Relaxed structures: amorphous Fe46Co38B16

A learned potential made each cell by melting and quenching, and DFT then relaxed it at 0 K.

A cell of the glass, with its volume free (16 B, 38 Co and 46 Fe atoms), relaxed in r2SCAN:
100
Lattice="10.1697 0 0 0 10.1697 0 0 0 10.1697" pbc="T T T"
Co 0.235 3.598 0.104
Co 6.528 4.463 0.133
Co 0.958 1.085 0.3
Fe 1.449 8.647 0.283
Fe 0.336 6.068 0.558
Co 9.094 8.011 0.684
B 5.791 8.875 0.779
Fe 5.528 6.765 0.892
Co 8.999 1.648 1.008
Fe 4.405 2.655 1.132
Fe 2.256 4.361 1.1
B 2.367 2.266 1.164
Fe 7.506 10.016 1.184
B 7.172 7.947 1.272
Fe 3.806 8.607 1.31
Fe 6.754 2.258 1.385
Fe 7.898 6.054 1.402
Co 4.33 4.991 1.826
Fe 8.809 3.936 1.879
B 0.421 7.973 1.969
Fe 2.429 0.444 2.138
Fe 4.959 0.45 2.246
Fe 10.014 10.117 2.235
Co 0.704 2.439 2.319
Fe 2.215 6.895 2.255
Co 6.477 4.343 2.623
Co 5.956 8.581 2.833
Co 9.742 6.431 2.941
Fe 8.435 8.425 2.971
Fe 1.006 4.722 3.099
Co 2.938 2.881 3.171
Fe 4.518 6.833 3.372
Fe 7.279 0.511 3.452
B 7.427 2.813 3.525
B 2.952 5.333 3.495
Fe 7.086 6.36 3.741
Fe 3.313 9.01 3.699
Co 0.879 8.622 3.79
B 3.576 0.932 3.899
Fe 9.209 1.874 3.894
Fe 5.476 2.146 3.904
Fe 4.663 4.34 4.073
Co 8.704 4.384 4.144
Co 1.409 0.78 4.167
Fe 0.862 3.034 4.746
Fe 2.004 6.925 4.829
Fe 9.203 9.747 4.893
Co 9.005 7.265 4.998
Fe 6.732 8.568 5.099
B 3.85 5.969 5.176
Fe 5.002 0.172 5.3
Co 6.703 3.9 5.268
Co 2.541 4.519 5.402
Fe 3.295 2.201 5.548
Fe 0.138 5.301 5.536
Co 5.761 6.125 5.593
Co 4.163 7.944 5.62
Fe 7.552 1.186 5.807
Fe 2.514 9.889 6.014
B 4.6 4.46 6.091
Fe 0.352 1.215 6.227
Fe 8.985 3.239 6.289
Co 0.529 8.613 6.392
Co 7.912 5.604 6.48
Fe 5.622 2.404 6.679
B 9.534 6.762 6.946
Co 8.106 8.205 6.978
Co 1.206 3.526 7.105
Co 1.396 6.416 7.114
B 4.415 9.165 7.124
B 2.142 1.705 7.321
Fe 3.716 6.097 7.431
Co 5.903 7.579 7.381
Co 8.903 0.039 7.499
Co 3.618 3.481 7.527
Fe 6.27 10.104 7.578
Fe 5.876 4.897 7.737
Co 3.949 0.84 7.807
Fe 2.557 8.384 8.027
Co 7.722 3.66 8.223
Fe 9.794 5.029 8.176
Co 1.28 0.125 8.297
Fe 9.877 2.173 8.518
Fe 9.983 7.989 8.605
Fe 7.791 6.36 8.85
Co 1.936 4.888 8.935
B 5.294 6.488 9.036
Co 7.571 1.383 9.07
Co 5.383 2.559 9.073
B 1.454 6.867 9.111
Co 4.621 8.53 9.182
Fe 2.435 2.581 9.273
Co 7.198 8.682 9.326
Fe 4.228 4.655 9.611
Co 9.385 10.015 9.727
Co 5.542 0.466 10.018
B 8.683 4.802 10.009
Fe 3.242 0.479 10.06
B 8.215 3.11 10.099
Co 3.153 6.693 10.113

A cell of the glass, with its volume free (16 B, 38 Co and 46 Fe atoms), relaxed in r2SCAN:
100
Lattice="10.1643 0 0 0 10.1643 0 0 0 10.1643" pbc="T T T"
Co 9.509 8.819 0.041
Fe 4.101 1.411 0.116
B 5.903 5.398 0.072
Fe 1.936 5.512 0.08
Fe 2.427 9.882 0.108
B 9.484 3.072 0.439
Co 1.627 3.174 0.783
Co 7.208 8.704 0.765
Co 6.121 0.627 1.143
Co 7.763 2.406 1.146
B 3.611 2.957 1.319
Fe 8.001 6.497 1.282
Fe 4.189 4.92 1.505
Co 5.608 6.978 1.516
Fe 3.176 7.53 1.487
Co 9.91 4.644 1.582
Co 6.483 4.547 1.769
Fe 0.431 7.078 1.785
B 8.921 8.284 2.02
B 5.607 8.97 1.956
Fe 0.928 9.509 2.003
Co 8.648 0.14 2.091
Co 3.725 9.834 2.196
Co 2.105 1.467 2.399
Fe 9.827 2.181 2.447
Fe 5.359 2.421 2.375
Fe 1.879 5.425 2.587
B 1.217 3.436 2.769
B 7.45 1.62 2.965
Co 7.278 8.339 3.238
Co 7.943 3.72 3.272
Fe 3.166 3.594 3.384
Fe 8.861 6.343 3.432
Co 6.55 6.095 3.506
Fe 5.836 0.155 3.61
B 0.148 0.597 3.747
Fe 3.99 5.968 3.714
Co 2.269 7.744 3.682
Fe 4.771 8.159 3.743
Fe 9.9 8.572 3.941
Fe 10.106 4.43 4.032
B 0.673 6.556 4.041
Fe 5.552 4.116 4.099
Co 3.99 1.46 4.336
Fe 2.161 9.993 4.284
Fe 8.184 0.158 4.429
Co 6.683 2.192 4.73
Fe 1.33 2.368 4.677
Fe 9.068 2.29 4.989
B 7.719 7.224 4.969
Co 1.927 5.207 5.171
B 3.161 3.011 5.506
Fe 7.733 4.74 5.474
Fe 5.653 6.498 5.607
B 4.957 2.795 5.655
Co 6.491 8.866 5.748
Co 0.303 0.245 5.763
Fe 9.589 6.354 5.769
Co 3.338 6.926 5.846
Fe 4.084 9.121 5.848
Fe 1.151 7.922 5.915
Co 4.243 4.602 5.975
Fe 5.434 0.893 6.214
Fe 8.852 8.794 6.228
Co 0.003 4.092 6.34
Co 2.577 1.275 6.478
B 2.173 9.532 6.506
Fe 7.908 0.936 6.9
B 8.531 3.082 6.881
Co 7.481 6.889 6.988
Co 6.54 3.129 7.098
Co 2.079 3.636 7.151
Fe 0.083 1.854 7.424
B 5.587 9.529 7.564
Fe 4.292 2.676 7.731
Co 1.049 5.935 7.689
Co 5.163 7.619 7.693
Co 8.571 5.094 7.857
Co 3.346 5.546 7.854
Fe 2.736 7.922 7.966
Fe 3.706 0.049 8.103
Fe 5.785 5.136 8.107
Fe 9.656 7.659 8.09
Fe 1.089 9.834 8.183
Fe 7.383 8.951 8.323
B 9.257 9.993 8.277
Fe 6.015 1.087 8.689
Co 8.246 2.616 8.846
Fe 2.131 1.922 8.869
Fe 0.326 3.855 8.971
Co 7.025 6.856 9.334
Co 3.558 3.925 9.544
Co 4.288 6.536 9.7
Co 7.976 0.496 9.785
Co 9.713 6.125 9.789
Fe 1.403 7.765 9.869
Fe 4.928 8.912 9.915
Fe 5.814 3.206 9.96
Co 7.951 4.548 10.041
Fe 0.078 1.147 10.128

A cell of the glass, with its volume free (16 B, 38 Co and 46 Fe atoms), relaxed in r2SCAN:
100
Lattice="10.1795 0 0 0 10.1795 0 0 0 10.1795" pbc="T T T"
B 4.266 1.569 0.238
B 1.994 4.042 0.243
Co 8.808 7.053 0.206
Fe 8.643 9.527 0.309
Co 1.439 9.485 0.43
Fe 0.786 5.627 0.538
B 8.745 1.602 0.61
Co 5.778 9.844 0.664
Fe 1.897 1.903 0.76
Co 10.016 3.138 1.027
Fe 5.129 7.477 1.224
Fe 3.628 3.387 1.324
Co 7.475 3.362 1.283
Co 2.628 7.629 1.363
Fe 3.56 9.993 1.411
Fe 5.345 4.818 1.767
Fe 7.456 5.798 1.835
Co 0.118 7.943 1.766
Fe 0.019 0.675 1.86
Co 7.307 8.33 1.931
Co 7.599 0.67 1.97
Fe 5.317 1.821 2.234
Fe 1.65 4.106 2.425
Co 9.664 5.427 2.44
B 1.358 6.211 2.491
Co 3.516 5.856 2.646
B 0.714 2.35 2.779
Co 2.59 1.592 2.95
B 8.656 7.229 2.931
B 7.287 2.313 2.977
Co 1.621 9.304 3.184
Fe 9.072 9.331 3.34
B 2.188 7.361 3.421
Co 3.98 8.231 3.446
B 3.689 0.035 3.471
Fe 9.111 3.205 3.501
Fe 5.89 6.751 3.533
Fe 5.999 9.693 3.61
Co 3.921 3.77 3.729
B 8.401 1.134 3.782
Fe 6.426 4.066 3.773
Co 8.106 5.678 4.192
Fe 0.167 7.183 4.209
Co 0.229 0.995 4.294
Co 1.95 5.498 4.524
Fe 4.537 1.606 4.61
Co 7.581 8.019 4.607
Fe 1.766 2.82 4.713
Co 6.921 1.972 4.866
B 4.202 9.644 5.02
Fe 10.064 4.712 5.134
Co 4.275 5.977 5.106
Co 2.315 0.323 5.201
Fe 2.447 7.999 5.4
Fe 8.033 10.154 5.537
B 3.317 4.191 5.669
Co 0.116 9.093 5.66
Fe 5.201 8.045 5.796
Co 5.365 3.643 5.894
Co 7.858 4.055 5.919
Fe 9.424 2.315 6.007
Fe 6.477 5.946 6.013
Fe 8.901 6.756 6.187
Co 5.762 0.166 6.298
B 2.644 5.69 6.444
Fe 3.603 2.196 6.71
Fe 1.59 3.87 6.778
Co 0.899 6.721 6.865
Co 7.223 8.318 6.999
Fe 1.318 1.4 7.078
Co 3.615 9.759 7.067
Fe 6.9 2.011 7.205
Co 9.279 0.415 7.436
Fe 9.517 4.593 7.541
Fe 4.19 4.838 7.604
Fe 3.236 7.269 7.657
Fe 1.434 9.169 7.695
B 5.142 2.973 7.891
B 5.44 9.051 7.953
Co 6.771 4.252 8.092
Fe 5.451 6.836 8.138
Fe 7.868 6.312 8.246
Fe 9.361 8.332 8.291
Co 7.213 10.164 8.416
Co 4.956 1.028 8.568
Co 1.825 5.269 8.602
Fe 8.614 2.514 8.835
B 10.009 6.223 8.763
Co 2.638 0.721 9.029
Fe 3.202 3.043 8.988
Fe 0.752 3.084 8.967
Fe 1.375 7.518 9.417
Fe 0.104 0.821 9.471
Co 6.781 8.162 9.542
Fe 3.834 8.683 9.472
Co 5.359 3.455 9.885
Fe 8.755 4.732 9.925
Co 6.376 5.674 9.989
Fe 6.72 1.61 10.075
Fe 3.666 5.747 10.063

A cell of the glass, with its volume free (16 B, 38 Co and 46 Fe atoms), relaxed in r2SCAN:
100
Lattice="10.1915 0 0 0 10.1915 0 0 0 10.1915" pbc="T T T"
Co 6.259 4.619 0.068
Co 1.282 8.381 0.077
Co 3.823 8.938 0.285
Fe 9.651 4.36 0.363
B 2.916 3.311 0.712
Co 4.998 6.582 0.659
Co 10.051 0.184 0.943
Fe 8.505 8.525 0.863
Co 1.112 2.288 1.029
Fe 7.904 6.058 1.196
Fe 2.117 0.034 1.429
B 7.61 1.551 1.462
B 4.178 0.485 1.599
Fe 5.419 2.239 1.592
Co 2.849 6.556 1.579
Co 4.271 4.379 1.674
Fe 0.359 6.843 1.75
Fe 7.605 3.686 1.815
Fe 1.626 4.504 1.833
Fe 6.249 10.085 1.763
B 2.148 8.307 2.048
B 6.085 5.331 2.059
Co 9.356 2.217 2.222
Fe 6.267 7.599 2.435
Fe 2.953 2.116 2.496
Co 4.13 8.81 2.611
B 0.86 1.102 2.728
Co 8.401 10.151 2.664
Co 9.653 5.016 2.905
Fe 0.389 9.102 2.96
Fe 8.486 7.614 3.124
Co 4.568 6.152 3.3
Co 5.919 3.668 3.48
Fe 4.802 1.006 3.69
Co 7.159 1.589 3.822
Fe 7.388 5.501 3.831
Fe 1.057 2.978 4.034
Fe 3.586 4.031 3.97
Co 1.703 5.468 3.987
Co 2.491 7.753 4.043
Fe 2.309 0.206 4.087
Fe 8.754 3.279 4.145
Co 6.273 9.367 4.155
Co 9.943 0.992 4.483
Fe 0.141 7.094 4.468
B 4.046 9.27 4.514
B 6.921 7.489 4.666
Fe 8.625 9.19 4.908
Co 3.027 2.206 5.173
B 8.45 7.004 5.217
Co 4.999 7.668 5.196
Co 5.409 5.08 5.372
Co 0.766 9.089 5.478
B 8.421 1.744 5.634
Fe 5.285 2.596 5.612
Fe 9.556 5.105 5.601
Fe 3.348 5.978 5.692
Fe 7.37 3.63 5.894
Co 4.28 0.322 6.089
Fe 6.727 0.559 6.107
Co 1.765 4.111 6.106
B 3.862 3.954 6.274
Fe 3.044 8.537 6.34
Fe 1.573 0.888 6.451
Co 9.954 2.849 6.453
Fe 7.222 5.947 6.469
Co 1.376 6.726 6.518
Fe 7.125 8.359 6.681
Fe 9.296 0.274 6.976
Fe 9.341 7.507 7.129
Co 4.953 6.674 7.377
Co 3.138 2.405 7.596
Fe 7.941 2.277 7.697
Co 5.663 4.204 7.662
Fe 1.156 8.928 7.797
Fe 5.348 1.575 7.879
Fe 0.262 5.108 7.925
Fe 5.207 9.045 7.905
Co 3.059 4.971 7.982
Fe 3.124 10.114 8.384
B 9.786 3.187 8.484
Co 8.186 4.585 8.516
B 0.899 7.063 8.512
Fe 7.327 0.115 8.753
Fe 6.789 6.526 8.838
B 7.92 8.256 8.78
Co 1.008 1.066 8.855
Fe 3.143 7.317 8.87
B 4.731 5.494 9.09
Co 9.501 9.431 9.076
Fe 1.567 3.416 9.224
Fe 4.412 3.348 9.481
Fe 9.28 6.765 9.52
Fe 9.082 1.827 9.834
Fe 6.766 2.414 9.79
Co 5.269 0.542 9.908
Co 1.375 5.811 9.932
Co 3.167 1.479 10.122
B 3.249 5.088 10.168
Co 6.252 8.412 10.161
